Relaxed structures: I222 Ag2BaSnSe4(100) on Cmcm AgCuS(110)

1 cell of Ag2BaSnSe4(100) on 2 of AgCuS(110), with [010] along [1-10]; the film is strained by +4.1% and −2.8% in the plane and −0.8% along its normal. The learned potential PET-MAD placed the film on the substrate, for up to three pairs of terminations. DFT then relaxed up to 6 Å on each side of the interface, with the rest of the substrate held and the rest of the film rigid, and the same atoms of each slab alone.

The interface (42 Ag, 7 Ba, 28 Cu, 28 S, 28 Se and 7 Sn atoms), relaxed in r2SCAN+rVV10:
140
Lattice="7.7853 0 0 0 8.1124 0 0 0 61.44" pbc="T T F"
Cu 1.035 6.071 6.855
Cu 4.927 6.071 6.855
S 2.981 6.085 7.567
S 6.873 6.085 7.567
Ag 0.075 0.081 8.354
Ag 3.968 0.081 8.354
Ag 0.077 3.973 8.356
Ag 3.969 3.973 8.356
S 1.405 2.026 8.893
S 5.298 2.026 8.893
Cu 2.826 6.08 9.851
Cu 6.718 6.08 9.851
Cu 3.361 2.025 10.106
Cu 7.254 2.025 10.106
S 0.901 6.085 10.969
S 4.794 6.085 10.969
Ag 2.067 0.04 11.612
Ag 5.96 0.04 11.612
Ag 2.072 4.019 11.615
Ag 5.964 4.019 11.615
S 3.329 2.028 12.344
S 7.221 2.028 12.344
Cu 0.922 6.084 13.214
Cu 4.814 6.084 13.214
Cu 1.398 2.028 13.493
Cu 5.291 2.028 13.493
S 2.884 6.084 14.363
S 6.777 6.084 14.363
Ag 0.166 0 15.051
Ag 4.059 0 15.051
Ag 0.166 4.056 15.051
Ag 4.059 4.056 15.051
S 1.341 2.028 15.739
S 5.233 2.028 15.739
Cu 2.826 6.084 16.609
Cu 6.719 6.084 16.609
Cu 3.303 2.028 16.888
Cu 7.196 2.028 16.888
S 0.896 6.084 17.758
S 4.789 6.084 17.758
Ag 2.071 0 18.446
Ag 5.963 0 18.446
Ag 2.071 4.056 18.446
Ag 5.963 4.056 18.446
S 3.245 2.028 19.133
S 7.138 2.028 19.133
Cu 0.839 6.084 20.003
Cu 4.731 6.084 20.003
Cu 1.315 2.028 20.282
Cu 5.208 2.028 20.282
S 2.801 6.084 21.152
S 6.694 6.084 21.152
Ag 0.083 0 21.84
Ag 3.976 0 21.84
Ag 0.083 4.056 21.84
Ag 3.976 4.056 21.84
S 1.258 2.028 22.528
S 5.15 2.028 22.528
Cu 2.744 6.084 23.398
Cu 6.636 6.084 23.398
Cu 3.22 2.028 23.677
Cu 7.113 2.028 23.677
S 0.813 6.084 24.547
S 4.706 6.084 24.547
Ag 1.932 0.075 25.117
Ag 5.846 0.086 25.081
Ag 2.084 4.101 25.3
Ag 5.991 4.141 25.323
S 3.25 2.001 25.93
S 7.063 2.096 25.975
Cu 1.091 6.244 26.863
Cu 4.886 6.19 26.869
Cu 1.351 2.06 27.109
Cu 5.901 1.063 27.679
S 6.873 6.938 27.662
Ag 4.649 3.468 27.817
S 2.982 5.499 27.832
Ag 3.076 8.045 27.875
Ag 7.326 4.559 28.316
Cu 0.325 0.329 28.772
S 0.712 2.541 29.229
Cu 2.799 2.123 29.507
S 4.723 1.171 29.626
Ag 3.299 5.955 30.363
Se 5.489 4.535 30.515
Se 1.109 7.327 30.74
Ag 3.487 0.525 31.774
Ag 3.154 3.46 31.839
Sn 7.157 5.878 31.9
Ba 7.089 1.845 31.969
Se 0.946 4.397 33.278
Se 5.673 7.335 33.373
Se 1.917 0.479 33.888
Se 4.795 3.337 33.964
Sn 3.331 1.891 35.44
Ag 7.206 4.365 35.391
Ba 3.307 5.945 35.426
Ag 7.274 7.433 35.383
Se 4.831 0.444 36.878
Se 1.827 3.337 36.88
Se 5.716 4.505 37.494
Se 0.94 7.394 37.495
Ag 3.328 0.409 38.956
Ba 7.22 1.893 38.956
Ag 3.331 3.371 38.955
Sn 7.221 5.948 38.956
Se 0.938 4.5 40.417
Se 5.719 7.394 40.419
Se 1.824 0.448 41.033
Se 4.833 3.338 41.034
Sn 3.329 1.892 42.495
Ag 7.221 4.465 42.495
Ba 3.328 5.949 42.496
Ag 7.224 7.427 42.495
Se 4.831 0.444 43.957
Se 1.827 3.337 43.959
Se 5.716 4.505 44.573
Se 0.94 7.394 44.574
Ag 3.328 0.409 46.034
Ba 7.22 1.893 46.035
Ag 3.331 3.371 46.034
Sn 7.221 5.948 46.034
Se 0.938 4.5 47.496
Se 5.719 7.394 47.498
Se 1.824 0.448 48.112
Se 4.833 3.338 48.113
Ba 3.328 5.95 49.471
Sn 3.329 1.893 49.571
Ag 7.141 4.401 49.626
Ag 7.296 7.496 49.63
Se 4.918 0.474 50.925
Se 1.745 3.312 50.928
Se 5.579 4.58 51.815
Se 1.085 7.323 51.811
Ba 7.224 1.892 52.919
Ag 3.054 4.527 52.946
Ag 3.622 7.357 52.945
Sn 7.23 5.949 53.3
Se 0.965 4.402 54.577
Se 5.709 7.494 54.578

The strained slab of I222 Ag2BaSnSe4(100) alone (14 Ag, 7 Ba, 28 Se and 7 Sn atoms), relaxed in r2SCAN+rVV10:
56
Lattice="7.7853 0 0 0 8.1124 0 0 0 38.4" pbc="T T F"
Se 5.701 4.405 7.123
Se 0.968 7.498 7.13
Sn 7.225 5.951 8.39
Ba 7.225 1.897 8.8
Ag 3.633 4.562 8.78
Ag 3.04 7.343 8.783
Se 1.093 4.598 9.886
Se 5.574 7.305 9.887
Se 1.752 0.472 10.782
Se 4.914 3.319 10.782
Sn 3.334 1.894 12.144
Ag 7.295 4.431 12.06
Ag 7.157 7.479 12.064
Ba 3.332 5.951 12.258
Se 4.837 0.446 13.589
Se 1.833 3.34 13.591
Se 5.723 4.507 14.205
Se 0.947 7.397 14.206
Ag 3.334 0.411 15.667
Ba 7.227 1.895 15.667
Ag 3.338 3.374 15.666
Sn 7.228 5.951 15.667
Se 0.945 4.503 17.128
Se 5.726 7.396 17.131
Se 1.83 0.451 17.745
Se 4.839 3.341 17.745
Sn 3.335 1.895 19.206
Ag 7.227 4.468 19.206
Ba 3.334 5.952 19.207
Ag 7.23 7.43 19.206
Se 4.837 0.446 20.668
Se 1.833 3.34 20.67
Se 5.723 4.507 21.284
Se 0.947 7.397 21.285
Ag 3.334 0.411 22.746
Ba 7.227 1.895 22.746
Ag 3.338 3.374 22.745
Sn 7.228 5.951 22.746
Se 0.945 4.503 24.207
Se 5.726 7.396 24.209
Se 1.83 0.451 24.823
Se 4.839 3.341 24.824
Ba 3.335 5.952 26.182
Sn 3.336 1.895 26.283
Ag 7.148 4.404 26.337
Ag 7.302 7.499 26.341
Se 4.924 0.477 27.636
Se 1.752 3.314 27.64
Se 5.585 4.583 28.526
Se 1.091 7.325 28.522
Ba 7.231 1.895 29.63
Ag 3.06 4.53 29.657
Ag 3.629 7.36 29.656
Sn 7.236 5.951 30.011
Se 0.972 4.404 31.288
Se 5.716 7.496 31.289
